Relaxed surfaces of GeCd14Te16 (I-42m)

Miller indices refer to the conventional cell with roughly a = 6.5 Å, c = 50.4 Å. A slab's termination, or an adsorbate's site, needn't be the most stable one. Unless it was free, the lattice is the bulk crystal's, which may come from another functional.

A (107) slab (42 Cd, 3 Ge and 48 Te atoms), relaxed in r2SCAN+rVV10:
93
Lattice="6.5127 0 0 -3.2563 33.9972 0 0 0 28.0628" pbc="T T F"
Te 4.712 3.489 6.96
Te 1.578 32.94 7.218
Te 1.528 28.354 7.468
Te 1.59 23.794 7.65
Cd 6.12 1.296 7.893
Te 1.59 19.209 7.862
Te 1.596 14.627 8.073
Cd 2.841 30.681 8.158
Te 1.602 10.038 8.295
Cd 2.864 26.132 8.419
Te 1.65 5.485 8.645
Cd 2.871 21.545 8.623
Cd 2.878 16.963 8.836
Cd 2.884 12.382 9.047
Ge 3.306 3.49 9.059
Cd 2.952 7.862 9.314
Cd 0.111 33.182 9.587
Te 1.72 1.494 9.682
Cd 0.123 28.559 9.885
Te -1.531 30.864 9.894
Cd 0.118 23.932 10.021
Cd 0.13 19.337 10.243
Te -1.512 26.243 10.176
Te -1.514 21.639 10.394
Cd 0.138 14.743 10.457
Te -1.505 17.046 10.607
Cd 0.16 10.171 10.693
Te 5.009 12.459 10.823
Cd 0.065 5.455 10.98
Te 4.889 3.23 11.131
Te 5.064 7.867 11.07
Te 1.683 33.238 11.996
Cd 3.339 30.948 12.195
Te 1.713 28.628 12.265
Te 1.695 24.031 12.418
Cd 3.339 26.331 12.471
Te 1.724 19.442 12.627
Cd 3.351 21.759 12.711
Te 1.721 14.852 12.845
Cd 3.363 17.156 12.927
Te 1.734 10.259 13.074
Cd 3.367 12.569 13.15
Te 1.695 5.643 13.302
Cd 3.346 7.942 13.347
Cd 3.33 3.334 13.507
Te 1.689 1.032 13.564
Ge 0.072 33.062 14.031
Te -1.568 31.094 14.499
Cd 0.074 28.792 14.555
Cd 0.09 24.184 14.716
Te -1.562 26.483 14.761
Cd 0.111 19.558 14.913
Te -1.522 21.867 14.989
Cd 0.107 14.97 15.136
Te -1.535 17.275 15.217
Cd 0.095 10.367 15.351
Te 4.981 12.684 15.436
Cd 0.082 5.796 15.591
Te 4.951 8.095 15.645
Te 4.969 3.499 15.797
Cd 0.082 1.178 15.868
Te 1.683 32.885 16.067
Te 1.633 28.897 16.932
Te 1.808 24.259 16.993
Cd 3.321 26.671 17.083
Te 1.752 19.668 17.24
Cd 3.417 21.955 17.37
Te 1.752 15.08 17.456
Cd 3.395 17.383 17.606
Te 1.743 10.487 17.668
Cd 3.387 12.79 17.82
Te 1.744 5.883 17.886
Cd 3.374 8.195 18.042
Te 1.725 1.262 18.169
Cd 3.379 3.568 18.178
Te -1.536 30.632 18.381
Cd 0.111 32.942 18.476
Cd -0.304 24.265 18.749
Cd -0.372 19.745 19.016
Ge 0.05 28.636 19.004
Cd -0.378 15.164 19.226
Cd -0.386 10.581 19.44
Te -1.606 26.641 19.418
Cd -0.392 5.994 19.644
Te -1.654 22.088 19.767
Cd 6.097 1.445 19.904
Te -1.66 17.5 19.989
Te 4.847 12.917 20.201
Cd 2.863 30.83 20.169
Te 4.846 8.333 20.413
Te 4.785 3.773 20.595
Te 1.578 33.183 20.844
Te 1.456 28.637 21.103

A (110) slab (42 Cd, 3 Ge and 48 Te atoms), relaxed in r2SCAN+rVV10 with the first 31 atoms held:
93
Lattice="9.2103 0 0 -4.6051 25.2236 0 0 0 25.927" pbc="T T F"
Ge 4.605 0 11.795
Te 2.268 4.461 11.795
Te 6.942 4.461 11.795
Cd 4.605 6.042 11.795
Cd 0 6.135 11.795
Te 2.295 10.981 11.795
Te 6.916 10.981 11.795
Cd 0 12.625 11.795
Cd 4.605 12.599 11.795
Te -2.28 17.504 11.795
Te 2.28 17.504 11.795
Cd 4.605 19.089 11.795
Cd 0 19.181 11.795
Te -2.314 24.038 11.795
Te 2.314 24.038 11.795
Te 0 1.186 14.086
Te 4.605 1.186 14.11
Cd 2.303 2.83 14.098
Cd 6.908 2.83 14.098
Te 0 7.719 14.12
Te 4.605 7.719 14.075
Cd 2.303 9.35 14.098
Cd 6.908 9.35 14.098
Te 0 14.243 14.106
Te 4.605 14.243 14.09
Cd -2.303 15.874 14.098
Cd 2.303 15.874 14.098
Te 0 20.763 14.132
Te 4.605 20.763 14.064
Cd -2.303 22.394 14.098
Cd 2.303 22.394 14.098
Te 2.311 4.268 7.003
Te 6.899 4.268 7.003
Te 2.308 10.845 6.981
Te 6.903 10.845 6.981
Te -2.335 17.372 6.971
Te 2.335 17.372 6.971
Te -2.432 23.986 7.031
Te 2.432 23.986 7.031
Cd 0 18.63 7.732
Cd 0 5.558 7.817
Cd 4.605 5.602 7.792
Cd 0 12.142 7.786
Cd 4.605 12.157 7.789
Cd 4.605 18.727 7.806
Ge 4.605 24.856 7.841
Cd 2.377 2.87 9.43
Cd 6.833 2.87 9.43
Cd 2.308 9.424 9.399
Cd 6.902 9.424 9.399
Cd -2.303 15.959 9.393
Cd 2.303 15.959 9.393
Cd -2.271 22.49 9.428
Cd 2.271 22.49 9.428
Te 4.605 1.138 9.472
Te 0 7.766 9.504
Te 4.605 7.752 9.541
Te 0 14.301 9.525
Te 4.605 14.302 9.544
Te 0 20.81 9.454
Te 4.605 20.845 9.586
Te 0 1.28 9.76
Te 2.333 4.497 16.361
Te 6.877 4.497 16.361
Te 2.305 11.035 16.36
Te 6.905 11.035 16.36
Te -2.309 17.558 16.355
Te 2.309 17.558 16.355
Te -2.262 24.062 16.405
Te 2.262 24.062 16.405
Ge 4.605 25.217 16.401
Cd 0 6.121 16.505
Cd 4.605 6.193 16.479
Cd 0 12.689 16.504
Cd 4.605 12.699 16.496
Cd 0 19.197 16.521
Cd 4.605 19.23 16.477
Cd 2.303 8.879 18.104
Cd 6.907 8.879 18.104
Cd -2.307 15.414 18.111
Cd 2.307 15.414 18.111
Cd -2.369 21.899 18.134
Cd 2.369 21.899 18.134
Cd 2.587 2.457 18.234
Cd 6.624 2.457 18.234
Te 0 1.245 18.652
Te 0 7.57 18.905
Te 4.605 7.58 18.915
Te 0 14.116 18.917
Te 4.605 14.106 18.921
Te 0 20.666 18.897
Te 4.605 20.525 18.971
Te 4.605 1.353 19.591

A (001) slab (14 Cd, 1 Ge and 16 Te atoms), relaxed in r2SCAN+rVV10:
31
Lattice="6.5127 0 0 0 6.5127 0 0 0 39.5779" pbc="T T F"
Cd 0 0 8.695
Te 1.864 1.864 8.735
Te 4.648 4.648 8.735
Cd 3.256 0 10.414
Cd 0 3.256 10.414
Te 4.929 1.584 12.071
Te 1.584 4.929 12.071
Cd 3.256 3.256 13.602
Cd 0 0 13.797
Te 1.671 1.671 15.326
Te 4.842 4.842 15.326
Cd 3.256 0 16.957
Cd 0 3.256 16.957
Te 4.879 1.634 18.6
Te 1.634 4.879 18.6
Ge 0 0 19.789
Te 1.634 1.634 20.978
Te 4.879 4.879 20.978
Cd 3.256 0 22.621
Cd 0 3.256 22.621
Te 4.842 1.671 24.252
Te 1.671 4.842 24.252
Cd 0 0 25.781
Cd 3.256 3.256 25.976
Te 1.584 1.584 27.507
Te 4.929 4.929 27.507
Cd 3.256 0 29.163
Cd 0 3.256 29.163
Te 4.648 1.864 30.842
Te 1.864 4.648 30.842
Cd 0 0 30.883

A (112) slab (42 Cd, 3 Ge and 48 Te atoms), relaxed in r2SCAN+rVV10 with the first 35 atoms held:
93
Lattice="9.2103 0 0 0 25.6405 0 0 0 27.7555" pbc="T T F"
Cd 2.303 22.443 11.505
Cd 6.908 22.443 11.505
Te 2.311 10.802 11.72
Te 6.9 10.802 11.72
Cd 0 12.394 12.011
Cd 4.605 12.419 12.015
Te 0 0.751 12.238
Te 4.605 0.755 12.215
Cd 2.303 2.37 12.521
Cd 6.908 2.37 12.521
Te 2.325 17.22 12.892
Te 6.885 17.22 12.892
Cd 0 18.778 13.176
Cd 4.605 18.869 13.193
Te 0 7.184 13.377
Te 4.605 7.176 13.422
Cd 2.303 8.785 13.692
Cd 6.908 8.785 13.692
Te 2.291 23.647 14.065
Te 6.92 23.647 14.065
Ge 4.605 24.813 14.278
Te 0 13.599 14.563
Te 4.605 13.596 14.579
Cd 2.303 15.202 14.864
Cd 6.908 15.202 14.864
Te 2.268 3.561 15.079
Te 6.942 3.561 15.079
Cd 4.605 5.117 15.364
Cd 0 5.208 15.38
Te 0 20.018 15.709
Te 4.605 20.006 15.776
Cd 2.303 21.616 16.035
Cd 6.908 21.616 16.035
Te 2.295 9.975 16.251
Te 6.916 9.975 16.251
Te 2.298 11.503 7.031
Te 6.912 11.503 7.031
Te 0 1.574 7.802
Te 4.605 0.981 8.021
Cd 0 12.625 8.036
Cd 4.605 12.612 8.029
Te 2.287 17.907 8.096
Te 6.923 17.907 8.096
Te 0 7.96 8.628
Te 4.605 7.969 8.628
Cd 2.479 2.518 8.782
Cd 6.732 2.518 8.782
Cd 2.3 9.54 9.094
Cd 6.91 9.54 9.094
Cd 4.605 19.019 9.093
Cd 0 19.061 9.128
Te 2.15 24.189 9.3
Te 7.061 24.189 9.3
Ge 0 25.496 9.772
Te 0 14.472 10.12
Te 4.605 14.474 10.102
Cd 2.303 16.114 10.256
Cd 6.908 16.114 10.256
Te 2.33 4.502 10.682
Te 6.88 4.502 10.682
Cd 0 6.155 10.669
Cd 4.605 6.223 10.716
Te 4.605 20.84 11.186
Te 0 20.822 11.272
Te 0 25.444 16.51
Cd 0 11.682 16.655
Cd 4.605 11.659 16.652
Te 4.605 25.567 16.741
Cd 2.237 1.447 16.979
Cd 6.973 1.447 16.979
Te 2.299 16.442 17.389
Te 6.912 16.442 17.389
Cd 2.315 7.627 17.582
Cd 6.896 7.627 17.582
Cd 4.605 18.047 17.844
Cd 0 18.077 17.802
Te 0 6.204 18.123
Te 4.605 6.163 18.095
Te 2.348 22.86 18.592
Te 6.862 22.86 18.592
Cd 2.3 14.033 18.736
Cd 6.91 14.033 18.736
Ge 0 24.178 18.856
Cd 0 3.596 19.181
Cd 4.605 3.559 19.184
Te 0 12.58 19.302
Te 4.605 12.584 19.294
Te 2.291 2.215 19.732
Te 6.919 2.215 19.732
Cd 2.232 20.402 19.831
Cd 6.978 20.402 19.831
Te 4.605 19.053 20.437
Te 0 18.897 20.477

A (112) slab (42 Cd, 3 Ge and 48 Te atoms), relaxed in r2SCAN+rVV10 with the first 35 atoms held:
93
Lattice="9.2103 0 0 0 25.6405 0 0 0 27.7555" pbc="T T F"
Cd 2.303 22.443 11.505
Cd 6.908 22.443 11.505
Te 2.311 10.802 11.72
Te 6.9 10.802 11.72
Cd 0 12.394 12.011
Cd 4.605 12.419 12.015
Te 0 0.751 12.238
Te 4.605 0.755 12.215
Cd 2.303 2.37 12.521
Cd 6.908 2.37 12.521
Te 2.325 17.22 12.892
Te 6.885 17.22 12.892
Cd 0 18.778 13.176
Cd 4.605 18.869 13.193
Te 0 7.184 13.377
Te 4.605 7.176 13.422
Cd 2.303 8.785 13.692
Cd 6.908 8.785 13.692
Te 2.291 23.647 14.065
Te 6.92 23.647 14.065
Ge 4.605 24.813 14.278
Te 0 13.599 14.563
Te 4.605 13.596 14.579
Cd 2.303 15.202 14.864
Cd 6.908 15.202 14.864
Te 2.268 3.561 15.079
Te 6.942 3.561 15.079
Cd 4.605 5.117 15.364
Cd 0 5.208 15.38
Te 0 20.018 15.709
Te 4.605 20.006 15.776
Cd 2.303 21.616 16.035
Cd 6.908 21.616 16.035
Te 2.295 9.975 16.251
Te 6.916 9.975 16.251
Te 2.297 11.505 7.032
Te 6.913 11.505 7.032
Te 0 1.58 7.808
Te 4.605 1.079 7.882
Cd 0 12.625 8.035
Cd 4.605 12.609 8.026
Te 2.287 17.915 8.099
Te 6.923 17.915 8.099
Te 0 7.958 8.631
Te 4.605 7.97 8.627
Cd 2.484 2.557 8.74
Cd 6.726 2.557 8.74
Cd 2.299 9.534 9.09
Cd 6.911 9.534 9.09
Cd 4.605 19.021 9.096
Cd 0 19.066 9.13
Te 2.156 24.189 9.308
Te 7.054 24.189 9.308
Ge 0 25.495 9.769
Te 0 14.475 10.121
Te 4.605 14.474 10.101
Cd 2.304 16.11 10.252
Cd 6.907 16.11 10.252
Te 2.333 4.5 10.683
Te 6.878 4.5 10.683
Cd 0 6.146 10.667
Cd 4.605 6.221 10.712
Te 4.605 20.841 11.193
Te 0 20.824 11.277
Te 0 25.454 16.529
Cd 0 11.679 16.653
Cd 4.605 11.657 16.651
Te 4.605 25.566 16.742
Cd 2.24 1.454 16.986
Cd 6.97 1.454 16.986
Te 2.298 16.442 17.391
Te 6.912 16.442 17.391
Cd 2.31 7.628 17.583
Cd 6.9 7.628 17.583
Cd 4.605 18.041 17.843
Cd 0 18.075 17.801
Te 0 6.204 18.127
Te 4.605 6.171 18.094
Te 2.336 22.857 18.595
Te 6.874 22.857 18.595
Cd 2.3 14.03 18.735
Cd 6.91 14.03 18.735
Ge 0 24.178 18.867
Cd 0 3.599 19.197
Cd 4.605 3.575 19.192
Te 0 12.58 19.301
Te 4.605 12.584 19.294
Te 2.296 2.223 19.74
Te 6.915 2.223 19.74
Cd 2.229 20.396 19.828
Cd 6.982 20.396 19.828
Te 4.605 19.057 20.434
Te 0 18.893 20.479
